Relaxed surfaces of Ra2LaBaPd4 (P21/m)

Miller indices refer to the conventional cell with roughly a = 8.6 Å, b = 4.7 Å, c = 12.1 Å, beta = 90.3°. A slab's termination, or an adsorbate's site, needn't be the most stable one. Unless it was free, the lattice is the bulk crystal's, which may come from another functional.

A (001) slab (2 Ba, 2 La, 8 Pd and 4 Ra atoms), relaxed in r2SCAN:
16
Lattice="4.6575 0 0 0 8.7116 0 0 0 25.1708" pbc="T T F"
Ra 3.493 0.977 7.896
Ra 3.493 5.328 8.031
Pd 1.164 3.069 9.082
Pd 1.164 7.623 9.116
Pd 3.493 2.912 10.594
Pd 3.493 7.747 10.778
La 1.164 0.955 11.287
Ba 1.164 5.39 11.364
Ba 3.493 3.195 13.807
La 3.493 7.63 13.884
Pd 1.164 0.838 14.393
Pd 1.164 5.673 14.577
Pd 3.493 0.962 16.055
Pd 3.493 5.516 16.089
Ra 1.164 3.257 17.14
Ra 1.164 7.608 17.275

A (21-1) slab (8 Ba, 8 La, 32 Pd and 16 Ra atoms), relaxed in r2SCAN:
64
Lattice="12.7539 0 0 -3.3154 12.5042 0 0 0 26.4927" pbc="T T F"
Ra 5.059 0.75 7.958
Ra 11.473 0.743 8.067
Ba 6.551 6.605 8.19
Pd 8.234 1.329 8.374
Pd 1.929 1.731 8.363
Pd 3.215 7.006 8.46
Pd 9.994 7.31 8.603
La 0.241 6.587 8.651
Ra -1.505 10.263 8.794
Ra 4.824 10.273 8.889
Ba 9.701 4.195 9.027
Pd 6.39 3.483 9.179
La 3.318 4.151 9.242
Pd 1.565 9.201 9.185
Pd 8.094 9.283 9.296
Pd 0.282 3.782 9.408
Pd 4.723 2.139 11.053
Pd -0.211 7.932 11.14
Pd 11.226 2.369 11.151
Pd 6.462 8.212 11.289
Ra 1.576 1.297 11.412
Ra 7.964 1.413 11.402
La 9.516 7.546 11.434
Ba 3.129 7.503 11.468
Ra 1.435 11.084 11.985
Ra 7.832 11.175 11.958
Pd 2.92 4.218 12.129
Ba 6.31 5.003 12.053
Pd -1.817 10.111 12.148
La -0.158 4.927 12.154
Pd 9.607 4.503 12.34
Pd 4.712 10.274 12.265
Pd 1.324 3.063 14.228
Pd 9.184 8.834 14.153
Pd 7.853 3.226 14.345
La 6.195 8.41 14.339
Ba -0.274 8.334 14.44
Pd 3.117 9.119 14.363
Ra 10.959 2.162 14.535
Ra 4.602 2.254 14.507
Ba 2.908 5.834 15.025
La 9.275 5.791 15.059
Ra -1.927 11.925 15.091
Ra 4.46 12.04 15.08
Pd -0.425 5.125 15.204
Pd 7.565 10.968 15.342
Pd 6.247 5.405 15.353
Pd 1.314 11.198 15.44
Pd 5.755 9.555 17.085
Pd 10.696 4.054 17.197
Pd 4.472 4.136 17.308
La 2.719 9.186 17.251
Pd -0.353 9.854 17.313
Ba 9.09 9.142 17.466
Ra 1.212 3.064 17.604
Ra 7.542 3.074 17.699
La 5.796 6.75 17.841
Pd 8.797 6.028 17.89
Pd 2.822 6.331 18.032
Pd 4.108 11.606 18.13
Pd -2.197 12.008 18.119
Ba -0.514 6.732 18.302
Ra 10.633 0.089 18.425
Ra 4.294 0.082 18.534

A (211) slab (8 Ba, 8 La, 32 Pd and 16 Ra atoms), relaxed in r2SCAN:
64
Lattice="12.7539 0 0 3.488 12.4571 0 0 0 26.5654" pbc="T T F"
Ra 8.764 12.338 7.941
Ra 11.684 0.131 8.155
Pd 12.938 5.945 8.326
Ba 3.913 6.71 8.261
Pd 5.677 11.572 8.448
Pd 11.895 11.845 8.379
La 10.159 6.631 8.579
Pd 7.2 6.145 8.705
Ra 8.33 2.942 8.762
Ra 2.049 3.057 8.897
Ba 13.327 9.085 8.971
Pd 11.5 3.718 9.172
Pd 10.09 9.528 9.246
Pd 5.263 4.124 9.391
La 7.006 9.045 9.383
Pd 3.959 9.627 9.476
Pd 9.697 5.139 10.958
Pd 8.409 11.014 11.058
Pd 14.908 10.969 11.198
Pd 3.629 5.295 11.381
Ba 13.1 5.801 11.388
Ra 11.66 11.853 11.426
La 6.652 5.709 11.508
Ra 5.272 11.923 11.488
Ra 4.973 2.112 11.971
Ra 11.351 2.211 12.004
Pd 8.093 3.065 12.131
La 3.555 8.293 12.144
Ba 9.918 8.3 12.204
Pd 6.59 8.816 12.216
Pd 1.896 3.156 12.308
Pd 13.302 8.967 12.421
Pd 6.342 4.279 14.145
Pd 13.054 4.43 14.349
Pd 4.993 10.09 14.257
Ba 9.726 4.946 14.362
La 3.335 4.953 14.421
Pd 11.55 10.181 14.435
Ra 8.293 11.035 14.561
Ra 14.671 11.134 14.594
Ra 1.618 1.323 15.078
Ra 7.984 1.393 15.14
La 12.992 7.537 15.057
Ba 6.543 7.445 15.178
Pd 3.261 7.951 15.184
Pd 4.736 2.278 15.368
Pd 11.235 2.232 15.507
Pd 9.947 8.107 15.607
Pd 2.931 3.619 17.09
La 12.638 4.201 17.182
Pd 14.381 9.122 17.175
Pd 9.554 3.718 17.32
Pd 8.144 9.528 17.393
Ba 6.317 4.161 17.594
Ra 4.841 10.189 17.669
Ra 11.313 10.304 17.804
Pd 12.444 7.101 17.86
La 9.485 6.615 17.986
Pd 1.213 1.674 18.118
Pd 7.748 1.401 18.186
Pd 6.705 7.301 18.24
Ba 2.977 6.536 18.305
Ra 4.472 0.657 18.411
Ra 10.88 0.908 18.625

A (101) slab (4 Ba, 4 La, 16 Pd and 8 Ra atoms), relaxed in r2SCAN with the first 12 atoms held:
32
Lattice="4.6575 0 0 0 14.8103 0 0 0 29.7988" pbc="T T F"
Pd 3.493 8.208 12.626
Pd 1.164 3.953 13.114
Ra 3.493 11.678 13.117
Ra 1.164 0.515 13.193
Pd 3.493 2.576 14.262
Ba 3.493 5.751 14.74
Ba 1.164 9.059 15.059
Pd 1.164 12.234 15.537
Ra 3.493 14.295 16.606
Ra 1.164 3.132 16.682
Pd 3.493 10.858 16.685
Pd 1.164 6.603 17.172
Ba 1.164 3.989 8.082
Pd 1.164 6.969 8.768
Ra 1.164 13.514 9.246
Ra 3.493 9.149 9.329
Pd 3.493 5.671 9.615
Pd 1.164 1.734 10.238
Pd 3.493 0.143 10.887
La 3.493 3.272 11.312
La 1.164 6.537 11.508
Pd 1.164 9.557 11.774
Pd 3.493 5.253 18.024
La 3.493 8.274 18.29
La 1.164 11.538 18.487
Pd 1.164 14.667 18.912
Pd 3.493 13.076 19.561
Pd 1.164 9.139 20.183
Ra 1.164 5.661 20.47
Ra 3.493 1.296 20.553
Pd 3.493 7.841 21.03
Ba 3.493 10.821 21.717

A (011) slab (6 Ba, 6 La, 24 Pd and 12 Ra atoms), relaxed in r2SCAN:
48
Lattice="8.7116 0 0 0.1264 12.9356 0 0 0 29.4103" pbc="T T F"
Pd 7.826 5.874 8.246
Pd 3.15 5.984 8.28
Ba 5.548 7.957 8.523
La 1.091 7.609 9.122
Ra 1.121 3.647 9.479
Ra 5.467 3.89 9.547
Pd 1.021 10.092 10.371
Pd 5.735 10.256 10.521
Ra 7.743 12.624 10.63
Ra 3.39 12.477 10.663
Pd 7.818 6.251 10.95
Pd 3.062 5.966 10.96
Pd 3.198 3.4 12.052
Pd 7.75 3.574 12.077
Ba 3.384 8.871 12.202
La 7.713 8.954 12.265
Pd 1.097 11.164 12.923
Pd 5.654 11.303 13.038
La 1.07 5.62 13.123
Ba 5.517 5.678 13.178
Ra 1.073 1.616 13.842
Ra 5.46 1.702 13.894
Pd 0.984 8.66 14.467
Pd 5.769 8.836 14.575
Pd 3.069 4.099 14.835
Pd 7.854 4.276 14.944
Ra 3.378 11.234 15.517
Ra 7.765 11.32 15.569
Ba 3.32 7.258 16.233
La 7.768 7.316 16.288
Pd 3.184 1.632 16.373
Pd 7.74 1.772 16.487
La 1.125 3.982 17.145
Ba 5.454 4.065 17.209
Pd 1.088 9.361 17.334
Pd 5.64 9.535 17.358
Pd 1.02 6.685 18.461
Pd 5.776 6.97 18.45
Ra 5.448 0.458 18.748
Ra 1.095 0.312 18.78
Pd 3.103 2.68 18.889
Pd 7.817 2.844 19.039
Ra 3.371 9.046 19.863
Ra 7.717 9.289 19.932
La 7.746 5.326 20.288
Ba 3.29 4.978 20.887
Pd 5.688 6.952 21.13
Pd 1.011 7.062 21.164

A (010) slab (6 Ba, 6 La, 24 Pd and 12 Ra atoms), relaxed in r2SCAN:
48
Lattice="8.7116 0 0 0.1264 12.0681 0 0 0 27.5639" pbc="T T F"
Ba 5.571 4.777 7.657
Ra 3.417 9.985 7.724
Ra 7.793 10.516 7.805
Pd 7.823 2.606 8.143
Pd 3.049 2.795 8.077
La 1.006 4.723 8.211
Pd 0.597 7.547 8.183
Pd 6.194 7.802 8.222
Ra 5.413 1.51 10.136
Ra 1.14 1.329 10.235
Pd 1.149 9.591 10.155
Pd 5.615 9.786 10.157
Pd 7.824 4.211 10.429
Ba 3.363 7.217 10.368
Pd 3.056 4.099 10.451
La 7.719 7.297 10.517
Ra 3.392 10.619 12.532
Ra 7.744 10.736 12.541
Pd 3.186 2.298 12.644
Pd 7.747 2.371 12.641
Pd 1.012 7.879 12.646
Pd 5.737 8.092 12.612
La 1.091 4.647 12.676
Ba 5.49 4.7 12.661
Pd 7.825 4.189 14.918
Ba 3.348 7.368 14.903
La 7.747 7.421 14.888
Pd 1.091 9.697 14.923
Pd 5.652 9.77 14.92
Ra 1.094 1.332 15.023
Ra 5.446 1.449 15.032
Pd 3.101 3.976 14.952
La 1.118 4.771 17.047
Pd 1.014 7.857 17.135
Pd 5.782 7.969 17.113
Ba 5.475 4.851 17.195
Ra 7.698 10.739 17.329
Pd 3.223 2.282 17.407
Pd 7.689 2.477 17.409
Ra 3.425 10.558 17.428
Pd 2.643 4.266 19.342
Pd 8.24 4.521 19.38
La 7.832 7.345 19.353
Pd 1.015 9.462 19.421
Pd 5.788 9.273 19.487
Ra 1.045 1.552 19.759
Ra 5.421 2.083 19.84
Ba 3.267 7.291 19.907

A (210) slab (8 Ba, 8 La, 32 Pd and 16 Ra atoms), relaxed in r2SCAN with the first 32 atoms held:
64
Lattice="12.0687 0 0 -0.0912 12.7536 0 0 0 27.3335" pbc="T T F"
Pd 4.003 6.459 11.141
Pd 7.731 9.6 11.192
Ba 7.233 6.279 11.334
La 4.643 9.498 11.302
Ba 4.745 3.073 11.353
La 7.243 12.608 11.386
Pd 7.975 2.892 11.546
Pd 4.155 12.505 11.496
Ra 10.649 1.586 12.943
Ra 1.484 4.794 12.922
Pd 2.327 8.043 12.858
Ra 10.493 7.959 12.947
Ra 1.329 11.167 12.926
Pd 9.519 11.22 12.869
Pd 2.459 1.533 13
Pd 9.65 4.711 13.011
Pd 4.003 9.861 14.322
Pd 7.822 0.249 14.373
La 4.734 0.146 14.483
Ba 4.745 6.475 14.534
Ba 7.233 9.681 14.516
La 7.334 3.256 14.567
Pd 4.247 3.153 14.677
Pd 7.975 6.294 14.728
Pd 2.327 11.444 16.039
Ra 1.42 1.816 16.107
Pd 9.61 1.869 16.05
Ra 10.649 4.988 16.124
Ra 1.484 8.196 16.103
Ra 10.493 11.361 16.128
Pd 2.459 4.935 16.181
Pd 9.65 8.113 16.192
Ba 7.321 2.648 8.045
Ba 4.602 12.159 8.064
Pd 4.162 2.983 8.334
Pd 7.576 6.034 8.341
La 4.67 5.847 8.366
La 7.225 8.995 8.408
Pd 4.308 8.88 8.534
Pd 7.709 12.038 8.604
Ra 1.494 1.447 9.627
Ra 1.313 7.825 9.556
Ra 10.556 10.996 9.598
Ra 10.522 4.607 9.665
Pd 2.26 4.669 9.699
Pd 9.529 7.839 9.662
Pd 9.533 1.299 9.839
Pd 2.443 10.901 9.847
Pd 4.085 0.469 17.448
La 4.786 3.461 17.535
Pd 7.799 3.607 17.483
Pd 4.349 6.503 17.627
La 7.342 6.643 17.594
Pd 7.974 9.755 17.732
Ba 7.286 0.259 17.774
Ba 4.651 9.784 17.909
Pd 2.503 2.323 18.94
Pd 9.463 5.399 18.972
Pd 1.741 8.731 19.133
Pd 9.965 11.814 19.069
Ra 10.467 2.311 19.404
Ra 1.38 11.901 19.406
Ra 1.828 5.505 19.488
Ra 10.447 8.564 19.507

A (31-1) slab (10 Ba, 10 La, 40 Pd and 20 Ra atoms), relaxed in r2SCAN:
80
Lattice="12.9362 0 0 4.9456 15.7056 0 0 0 27.9377" pbc="T T F"
Ra 9.581 0.126 7.778
Ba 8.021 12.96 8.514
Pd 4.641 8.933 8.657
Pd 10.712 11.744 8.831
Ra 2.615 6.432 8.882
La 9.577 9.211 8.856
Ra 13.633 10.596 8.921
Pd 12.418 13.841 8.912
Pd 9.29 6.499 9.378
Pd 6.905 10.241 9.588
Ba 7.936 3.576 9.813
Pd 2.429 3.364 9.905
Pd 11.91 7.797 9.859
La 6.361 7.285 10.019
Ra 11.948 4.402 10.175
Ra 0.836 0.546 10.316
Pd 7.867 0.315 10.533
Pd 4.905 4.666 10.504
Ba 4.827 1.261 10.763
Pd 10.334 1.57 10.929
Pd 6.121 12.858 10.944
Pd 11.017 10.176 11.289
La 11.307 13.256 11.352
Ra 4.164 10.255 11.505
Ra 15.251 14.025 11.459
Pd 8.456 14.109 11.807
Pd 4.064 6.968 11.973
La 8.147 11.02 12.156
Pd 13.555 11.354 12.161
Ba 9.76 7.161 12.325
Ra 13.643 7.992 12.668
Pd 6.592 8.355 12.732
Pd 9.535 3.749 12.761
Ra 2.56 4.104 12.863
Pd 2.703 0.743 13.26
La 8.125 1.105 13.372
Ba 6.445 4.95 13.355
Pd 11.971 5.115 13.552
Ra 12.011 1.9 13.887
Pd 12.699 13.787 13.895
Pd 5.183 1.919 14.043
Ra 5.871 13.806 14.051
Pd 5.911 10.591 14.386
Ba 11.437 10.755 14.583
La 9.757 14.601 14.565
Pd 15.179 14.962 14.677
Ra 15.322 11.602 15.074
Pd 11.289 7.351 15.205
Pd 8.346 11.957 15.176
Ra 4.239 7.713 15.27
Ba 8.122 8.544 15.612
Pd 4.327 4.352 15.777
La 9.735 4.686 15.782
Pd 13.818 8.737 15.964
Pd 9.426 1.597 16.131
Ra 13.718 5.451 16.433
Ra 2.631 1.681 16.479
La 6.575 2.45 16.585
Pd 6.865 5.53 16.649
Pd 11.761 2.848 16.993
Pd 7.548 14.135 17.008
Ba 13.054 14.445 17.175
Pd 12.977 11.04 17.434
Pd 10.015 15.391 17.404
Ra 17.045 15.159 17.622
Ra 5.934 11.303 17.763
La 11.521 8.42 17.919
Pd 15.453 12.342 18.033
Pd 5.972 7.909 18.079
Ba 9.946 12.129 18.125
Pd 10.977 5.464 18.35
Pd 8.592 9.207 18.56
Pd 5.464 1.865 19.026
Ra 4.249 5.11 19.017
Pd 7.17 3.961 19.107
La 8.305 6.494 19.081
Ra 15.267 9.274 19.055
Pd 13.24 6.773 19.281
Ba 9.861 2.745 19.423
Ra 8.301 15.58 20.16

A (110) slab (6 Ba, 6 La, 24 Pd and 12 Ra atoms), relaxed in r2SCAN:
48
Lattice="9.8785 0 0 0.1114 12.0682 0 0 0 27.314" pbc="T T F"
Ra 6.728 10.71 7.899
Pd 6.636 1.938 8.391
La 1.927 7.386 8.487
Ra 3.515 1.72 8.639
Pd 3.225 4.999 8.639
Ba 8.955 4.329 8.793
Pd 3.674 9.592 9.064
Pd 9.077 7.87 9.227
Ba 5.708 7.121 9.845
Pd 5.428 3.922 10.013
Ra 0.771 10.806 10.005
Pd 0.815 2.34 10.468
Pd 7.697 9.651 10.883
Ra 7.493 1.409 11.189
Pd 2.543 7.867 11.184
La 2.599 4.653 11.389
Ra 4.624 10.574 12.012
Pd 4.387 2.286 12.075
La 9.546 7.317 12.097
Pd 9.64 4.224 12.261
Ba 6.468 4.716 13.04
Pd 6.697 8.036 13.042
Pd 1.469 9.645 13.054
Ra 1.554 1.356 13.322
Ra 8.436 10.712 13.992
Pd 8.521 2.423 14.26
Pd 3.293 4.032 14.272
Ba 3.522 7.352 14.274
Pd 0.35 7.845 15.053
La 0.444 4.751 15.217
Pd 5.603 9.783 15.239
Ra 5.366 1.494 15.302
La 7.391 7.415 15.925
Pd 7.447 4.201 16.13
Ra 2.497 10.659 16.125
Pd 2.293 2.417 16.431
Pd 9.175 9.728 16.846
Ra 9.219 1.263 17.309
Pd 4.562 8.146 17.301
Ba 4.282 4.948 17.469
Pd 0.913 4.198 18.087
Pd 6.316 2.477 18.25
Ba 1.035 7.739 18.521
Pd 6.765 7.069 18.675
Ra 6.475 10.348 18.675
La 8.063 4.682 18.827
Pd 3.354 10.13 18.923
Ra 3.262 1.358 19.415

A (102) slab (6 Ba, 6 La, 24 Pd and 12 Ra atoms), relaxed in r2SCAN with the first 26 atoms held:
48
Lattice="4.6575 0 0 0 21.0907 0 0 0 32.9234" pbc="T T F"
Pd 3.493 19.842 12.682
Pd 1.164 11.735 12.945
Ra 3.493 14.036 13.257
Pd 1.164 3.121 13.45
Ba 1.164 8.584 13.562
Ba 3.493 5.362 14.376
Pd 3.493 10.825 14.488
Ra 1.164 21.001 14.682
Pd 3.493 2.211 14.994
Pd 1.164 15.195 15.257
Ra 3.493 17.541 15.837
La 1.164 12.13 15.969
Pd 1.164 6.982 16.38
Pd 3.493 14.108 16.543
La 3.493 8.961 16.954
Ra 1.164 3.549 17.086
Pd 3.493 5.896 17.667
Pd 1.164 18.879 17.929
Ra 3.493 0.09 18.242
Pd 1.164 10.266 18.435
Ba 1.164 15.729 18.547
Ba 3.493 12.506 19.361
Pd 3.493 17.97 19.473
Ra 1.164 7.055 19.666
Pd 3.493 9.356 19.979
Pd 1.164 1.249 20.242
Ra 3.493 6.809 8.174
Pd 1.164 4.583 8.344
Ba 1.164 1.524 8.694
Pd 3.493 3.612 9.58
Pd 1.164 7.994 10.348
Ra 3.493 10.442 10.77
La 1.164 5.033 11.075
Pd 1.164 0.071 11.488
Pd 3.493 7.046 11.557
Ra 1.164 17.964 11.578
La 3.493 1.865 11.982
La 1.164 19.226 20.942
Ra 3.493 3.127 21.346
Pd 1.164 14.044 21.366
Pd 3.493 21.02 21.435
La 3.493 16.057 21.848
Ra 1.164 10.648 22.154
Pd 3.493 13.097 22.576
Pd 1.164 17.479 23.343
Ba 3.493 19.567 24.23
Pd 3.493 16.508 24.579
Ra 1.164 14.282 24.749

A (102) slab (10 Ba, 10 La, 40 Pd and 20 Ra atoms), relaxed in r2SCAN with the first 26 atoms held:
80
Lattice="4.6575 0 0 0 21.0907 0 0 0 42.8929" pbc="T T F"
Pd 3.493 5.896 17.667
Pd 1.164 18.879 17.929
Ra 3.493 0.09 18.242
Pd 1.164 10.266 18.435
Ba 1.164 15.729 18.547
Ba 3.493 12.506 19.361
Pd 3.493 17.97 19.473
Ra 1.164 7.055 19.666
Pd 3.493 9.356 19.979
Pd 1.164 1.249 20.242
Ra 3.493 3.595 20.822
La 1.164 19.275 20.954
Pd 1.164 14.127 21.365
Pd 3.493 0.162 21.528
La 3.493 16.105 21.939
Ra 1.164 10.694 22.071
Pd 3.493 13.04 22.651
Pd 1.164 4.933 22.914
Ra 3.493 7.234 23.227
Pd 1.164 17.41 23.42
Ba 1.164 1.783 23.532
Ba 3.493 19.651 24.346
Pd 3.493 4.023 24.458
Ra 1.164 14.199 24.651
Pd 3.493 16.5 24.963
Pd 1.164 8.393 25.226
Ra 3.493 6.732 8.223
Pd 1.164 4.522 8.451
Ba 1.164 1.49 8.817
Pd 3.493 3.597 9.716
Pd 1.164 7.936 10.369
Ra 3.493 10.371 10.765
La 1.164 5.011 11.188
Ra 1.164 18.05 11.441
Pd 1.164 0.115 11.605
Pd 3.493 7.01 11.61
La 3.493 1.895 12.137
Pd 3.493 19.873 12.7
Pd 1.164 11.611 13.002
Ra 3.493 14.011 13.133
Ba 1.164 8.561 13.589
Pd 1.164 3.14 13.671
Ba 3.493 5.387 14.481
Pd 3.493 10.806 14.464
Ra 1.164 20.963 14.776
Pd 3.493 2.205 15.166
Pd 1.164 15.068 15.287
Ra 3.493 17.493 15.647
La 1.164 12.121 15.958
Pd 1.164 7.002 16.421
Pd 3.493 14.082 16.514
La 3.493 8.982 16.96
Ra 1.164 3.54 17.165
Ra 3.493 10.749 25.728
La 1.164 5.307 25.933
Pd 1.164 0.207 26.379
Pd 3.493 7.287 26.472
La 3.493 2.168 26.935
Ra 1.164 17.887 27.246
Pd 3.493 20.311 27.606
Pd 1.164 12.084 27.727
Ra 3.493 14.417 28.117
Pd 1.164 3.483 28.429
Ba 1.164 8.902 28.412
Pd 3.493 11.149 29.222
Ba 3.493 5.728 29.304
Ra 1.164 0.278 29.76
Pd 3.493 2.678 29.891
Pd 1.164 15.506 30.193
La 1.164 12.394 30.756
Pd 1.164 7.279 31.283
Pd 3.493 14.174 31.288
Ra 3.493 17.33 31.452
La 3.493 9.278 31.705
Ra 1.164 3.918 32.128
Pd 3.493 6.353 32.524
Pd 1.164 10.692 33.177
Ba 3.493 12.799 34.076
Pd 3.493 9.767 34.441
Ra 1.164 7.557 34.67

A (31-1) slab (10 Ba, 10 La, 40 Pd and 20 Ra atoms), relaxed in r2SCAN with the first 29 atoms held:
80
Lattice="12.9362 0 0 4.9456 15.7056 0 0 0 27.8489" pbc="T T F"
Pd 6.896 5.544 11.818
Pd 7.621 14.131 11.932
La 6.513 2.529 12.107
Ba 13.036 14.418 12.234
Pd 11.9 2.894 12.312
Pd 10.023 15.533 12.659
Ra 5.996 11.319 12.78
Ra 16.916 15.233 12.813
Pd 12.89 11.02 12.934
Pd 6.067 7.953 13.281
Ba 9.876 12.134 13.359
La 11.454 8.318 13.486
Pd 15.291 12.421 13.661
Pd 11.071 5.303 13.775
Ra 4.259 5.304 14.012
Ra 15.384 9.158 13.991
Pd 8.573 9.159 14.228
Pd 4.353 2.041 14.342
La 8.19 6.145 14.517
Ba 9.768 2.328 14.644
Pd 13.577 6.509 14.722
Pd 6.754 3.443 15.069
Ra 13.647 3.143 15.223
Ra 7.673 14.935 15.19
Pd 14.567 14.635 15.344
Pd 7.744 11.568 15.691
Ba 6.608 0.044 15.769
La 13.131 11.933 15.896
Pd 12.023 0.331 16.071
Ra 2.957 3.523 7.743
Ra 12.866 7.464 7.853
Pd 9.456 3.369 8.601
Ba 6.874 4.766 8.606
Pd 2.673 0.598 8.823
La 8.038 0.892 8.841
Ra 5.936 13.545 8.908
Pd 11.617 5.008 9.046
Ra 12.098 1.769 9.106
Pd 12.599 13.801 9.283
Pd 5.285 1.868 9.474
Pd 5.852 10.537 9.848
Ba 11.285 10.831 9.864
La 9.751 14.618 9.901
Pd 15.209 14.923 9.896
Ra 4.201 7.745 10.306
Ra 15.264 11.605 10.289
Pd 8.347 11.878 10.429
Pd 11.199 7.424 10.623
Pd 4.46 4.361 10.669
Ba 8.206 8.494 10.92
Pd 13.603 8.832 11.061
Pd 9.396 1.673 11.306
La 9.798 4.706 11.258
Ra 13.735 5.526 11.503
Ra 2.558 1.754 11.692
Pd 12.856 8.835 16.222
Ra 4.137 12.722 16.473
Pd 6.002 5.559 16.713
Ra 6.068 8.858 16.736
La 10.021 9.73 16.671
Pd 10.241 12.809 16.699
Pd 15.167 10.105 17.132
Ba 11.447 6.01 17.205
Pd 8.419 6.861 17.346
Pd 11.299 2.66 17.586
Ra 2.505 6.692 17.647
Ra 4.323 2.802 17.678
La 9.9 0.03 18.092
Pd 9.313 15.176 18.121
Pd 13.845 3.901 18.153
Ba 8.27 3.849 18.341
Pd 14.33 12.746 18.446
Pd 6.982 0.799 18.701
Pd 9.008 8.952 18.953
Ra 7.661 12.381 18.975
Ra 0.756 0.806 19.077
Pd 10.513 11.2 19.219
La 11.645 13.751 19.17
Pd 16.607 14.043 19.346
Ba 13.19 9.992 19.513

A (100) slab (4 Ba, 4 La, 16 Pd and 8 Ra atoms), relaxed in r2SCAN:
32
Lattice="4.6575 0 0 0 12.0687 0 0 0 31.1987" pbc="T T F"
Ra 3.493 10.771 7.863
Ba 1.164 6.933 7.958
Pd 3.493 2.682 8.407
Pd 1.164 4.078 8.591
Pd 1.164 9.598 9.9
Pd 3.493 7.828 10.142
Ra 1.164 1.419 10.28
La 3.493 4.694 10.431
La 1.164 7.348 12.183
Ra 3.493 10.627 12.165
Pd 1.164 4.239 12.33
Pd 3.493 2.392 12.434
Pd 3.493 7.984 14.097
Pd 1.164 9.642 14.268
Ra 1.164 1.466 14.624
Ba 3.493 4.744 14.604
Ba 1.164 7.234 16.595
Ra 3.493 10.512 16.575
Pd 3.493 2.335 16.931
Pd 1.164 3.993 17.102
Pd 1.164 9.585 18.765
Pd 3.493 7.738 18.869
Ra 1.164 1.351 19.034
La 3.493 4.629 19.015
La 1.164 7.284 20.768
Ra 3.493 10.558 20.919
Pd 1.164 4.149 21.057
Pd 3.493 2.379 21.299
Pd 3.493 7.9 22.608
Pd 1.164 9.296 22.792
Ba 3.493 5.045 23.241
Ra 1.164 1.207 23.335
